Relaxed structures from a DFT study of the aqueous equilibrium [ReO2(O2)(OH)(H2O)] + H2O2 ⇌ [ReO3(HO2)(H2O2)(H2O)]; ligand, in any protonation state: peroxide

They can include metastable forms and fragments. Learned potentials proposed many of the starting structures.

A dissolved species (5 H, 8 O and 1 Re atoms, singlet), relaxed in B3LYP-D4 in a continuum of water:
14
pbc="F F F"
Re 1.137 0.247 -0.303
O -0.771 0.04 -0.916
O -0.787 -0.25 -2.321
O -1.121 -2.049 0.672
O 0.096 -1.453 1.141
O 1.613 1.608 -1.225
O 2.072 0.317 1.145
O 1.767 -1.099 -1.153
O -0.217 1.535 0.994
H -0.946 0.63 -2.713
H -1.368 -1.404 -0.037
H -0.164 -1.039 1.988
H -0.145 1.385 1.952
H -1.166 1.532 0.778

A dissolved species (5 H, 8 O and 1 Re atoms, singlet), relaxed in B3LYP-D4 in a continuum of water:
14
pbc="F F F"
Re -0.587 0.684 0.183
O 0.262 -0.191 2.846
O -0.832 -0.115 1.945
O -0.207 0.884 -1.717
O 1.075 1.356 -2.089
O 1.274 0.205 0.435
O -2.237 0.382 -0.175
O -0.434 2.316 0.648
O -0.426 -1.626 -0.461
H 1.047 -0.062 2.258
H 1.226 0.873 -2.924
H 1.564 -0.674 0.134
H -0.819 -2.217 0.203
H -0.905 -1.813 -1.286

A dissolved species (1 H, 6 O and 1 Re atoms, singlet), relaxed in B3LYP-D4 in a continuum of water:
8
pbc="F F F"
Re -0.188 0.376 0.516
O -1.723 1.341 1.025
O -1.832 0.96 -0.38
O 0.11 -0.322 -1.243
O 1.412 -0.91 -1.143
O 1.134 1.411 0.778
O -0.123 -0.988 1.526
H 1.209 -1.867 -1.079

A dissolved species (5 H, 8 O and 1 Re atoms, singlet), relaxed in B3LYP-D4 in a continuum of water:
14
pbc="F F F"
Re 1.229 0.163 -0.533
O -0.674 -0.167 -1.198
O -1.688 0.817 -0.957
O -0.835 -2.253 0.482
O 0.338 -1.57 0.946
O 1.599 1.558 -1.452
O 2.357 0.187 0.771
O 1.708 -1.169 -1.502
O -0.021 1.31 0.902
H -2.446 0.272 -0.67
H -1.114 -1.649 -0.252
H 0.045 -1.163 1.786
H -0.88 1.523 0.468
H 0.382 2.141 1.209

A dissolved species with 12 outer waters (25 H, 18 O and 1 Re atoms, singlet), relaxed in B3LYP-D4 in a continuum of water:
44
pbc="F F F"
Re 0.352 2.129 1.39
O -0.398 3.005 2.877
O -1.305 3.198 1.746
O -0.508 1.789 -0.295
O 0.509 1.203 -1.115
O 1.5 3.269 0.872
O 1.292 0.795 1.931
H 0.259 0.2 -1.076
O -0.297 -1.212 -1.054
H 0.231 -1.859 -0.519
H -0.337 -1.52 -1.994
O -2.697 -0.39 -0.098
H -3.299 -1.118 0.118
H -1.878 -0.814 -0.465
O 1.098 -2.801 0.62
H 2.078 -2.621 0.573
H 1.002 -3.759 0.515
O -2.93 1.351 4.156
H -2.356 1.076 3.407
H -3.442 0.559 4.375
O -1.07 1.153 -3.613
H -0.42 1.355 -2.916
H -1.939 1.217 -3.146
O -0.664 -1.565 -3.716
H -0.805 -0.586 -3.791
H 0.112 -1.753 -4.266
O -1.288 0.56 2.018
H -1.895 0.305 1.275
H -0.884 -0.304 2.317
O 3.972 0.424 0.925
H 3.152 0.582 1.428
H 3.812 0.894 0.072
O 3.733 -2.257 0.504
H 4.098 -2.459 -0.371
H 3.858 -1.277 0.618
O -0.253 -1.784 2.798
H 0.244 -2.185 2.044
H -0.951 -2.422 3.008
O -3.423 1.289 -2.168
H -3.247 0.668 -1.421
H -4.188 0.917 -2.632
O 3.306 1.771 -1.401
H 3.529 1.29 -2.212
H 2.335 1.687 -1.32

A dissolved species with 12 outer waters (25 H, 18 O and 1 Re atoms, singlet), relaxed in B3LYP-D4 in a continuum of water:
44
pbc="F F F"
Re -0.834 1.038 6.325
O -0.241 0.88 8.141
O -0.58 -0.426 7.567
O -1.395 -0.375 5.169
O -1.612 0.709 4.243
O -2.156 2.09 6.569
O 0.551 1.773 5.653
H -0.807 0.603 3.508
O 2.133 -0.646 -0.628
H 2.286 -0.816 0.332
H 1.161 -0.715 -0.776
O 2.523 -1.04 2.088
H 3.314 -0.59 2.421
H 1.768 -0.504 2.413
O -0.051 1.727 -2.685
H -0.569 2.544 -2.628
H 0.826 1.925 -2.265
O 0.283 -2.191 -3.658
H 1.216 -2.313 -3.368
H 0.294 -1.38 -4.222
O 2.404 1.925 -1.515
H 2.456 2.534 -0.763
H 2.386 1.018 -1.116
O 0.211 0.211 -5.03
H -0.649 0.241 -5.506
H 0.101 0.812 -4.26
O -0.535 -0.726 -1.478
H -0.506 0.179 -1.863
H -0.332 -1.331 -2.235
O 2.858 -2.442 -2.576
H 2.705 -1.8 -1.84
H 3.552 -2.04 -3.12
O 0.128 0.386 2.533
H 0.266 1.21 2.037
H -0.353 -0.253 1.899
O -1.214 -1.284 1.086
H -1.088 -1.09 0.126
H -2.122 -0.995 1.331
O -3.561 -0.35 2.274
H -4.04 0.354 1.811
H -3.099 0.103 3.003
O -2.209 0.192 -6.435
H -2.918 -0.225 -5.919
H -2.551 1.076 -6.642

A dissolved species with 12 outer waters (29 H, 20 O and 1 Re atoms, singlet), relaxed in B3LYP-D4 in a continuum of water:
50
pbc="F F F"
Re 2.693 -0.848 0.035
O 0.995 -0.844 -1.069
O 1.238 -1.353 -2.388
O -0.143 -2.447 0.609
O 1.114 -2.208 1.262
O 3.631 0.291 -0.855
O 3.327 -0.792 1.642
O 3.216 -2.371 -0.562
O 1.361 0.689 0.794
H 1.237 -0.492 -2.937
H -0.031 -1.866 -0.195
H 0.84 -1.773 2.157
H 1.44 0.918 1.766
H 0.385 0.727 0.551
O 1.198 0.877 -3.72
H 0.247 1.126 -3.832
H 1.568 1.55 -3.1
O -1.159 -4.596 -0.877
H -1.994 -4.872 -0.469
H -0.719 -4.043 -0.199
O -1.23 0.902 0.388
H -1.614 0.303 1.071
H -1.604 0.57 -0.466
O -1.461 1.519 -3.919
H -1.855 1.218 -4.752
H -1.852 0.936 -3.223
O -0.201 3.423 3.606
H -0.664 3.482 2.73
H -0.905 3.29 4.258
O 0.371 -1.196 3.504
H -0.582 -1.066 3.312
H 0.749 -0.287 3.562
O -1.307 -2.456 -2.696
H -1.337 -3.225 -2.084
H -0.371 -2.156 -2.675
O -1.405 3.514 1.161
H -0.888 4.041 0.532
H -1.367 2.587 0.816
O -2.049 -1.057 2.151
H -2.96 -1.37 2.25
H -1.588 -1.719 1.594
O -2.354 -0.105 -1.9
H -2.039 -1.019 -2.143
H -3.317 -0.172 -1.814
O 1.441 1.323 3.356
H 0.849 2.112 3.506
H 2.303 1.541 3.742
O 2.315 2.619 -1.859
H 1.634 2.852 -1.209
H 2.843 1.926 -1.416

A dissolved species with 12 outer waters (29 H, 20 O and 1 Re atoms, singlet), relaxed in B3LYP-D4 in a continuum of water:
50
pbc="F F F"
Re -0.014 1.111 -2.466
O -1.901 0.399 -2.503
O -2.397 0.276 -3.844
O -1.067 -1.882 -1.517
O 0.023 -0.989 -1.267
O -0.252 2.688 -3.105
O 1.345 1.254 -1.411
O 0.554 0.187 -3.792
O -1.089 1.71 -0.546
H -2.707 1.218 -4.034
H -1.733 -1.247 -1.887
H -0.052 -0.756 -0.269
H -0.78 1.154 0.232
H -2.046 1.551 -0.624
O -1.28 -3.589 0.745
H -1.393 -3.006 1.528
H -1.304 -2.984 -0.024
O -2.968 2.828 -4.229
H -3.367 3.182 -3.392
H -2.033 3.09 -4.161
O 1.376 -4.066 1.071
H 1.563 -5.017 1.111
H 0.395 -3.987 0.925
O 2.303 -0.071 2.141
H 2.632 0.698 2.663
H 2.974 -0.249 1.434
O 1.453 -2.429 3.343
H 1.828 -1.592 2.982
H 1.519 -3.067 2.596
O -1.163 -1.869 2.927
H -1.699 -1.713 3.718
H -0.244 -2.093 3.238
O 3.995 -0.684 0.092
H 4.816 -1.112 0.378
H 3.463 -1.404 -0.339
O 2.392 -2.572 -1.041
H 2.086 -3.155 -0.308
H 1.602 -2.037 -1.257
O -1.572 4.514 -0.6
H -1.693 4.887 0.287
H -1.23 3.609 -0.449
O -3.931 3.866 -1.888
H -4.38 3.212 -1.331
H -3.12 4.12 -1.383
O -0.161 -0.086 1.128
H -0.665 -0.63 1.781
H 0.762 -0.005 1.501
O 3.222 2.068 3.637
H 2.617 2.827 3.631
H 3.318 1.843 4.576
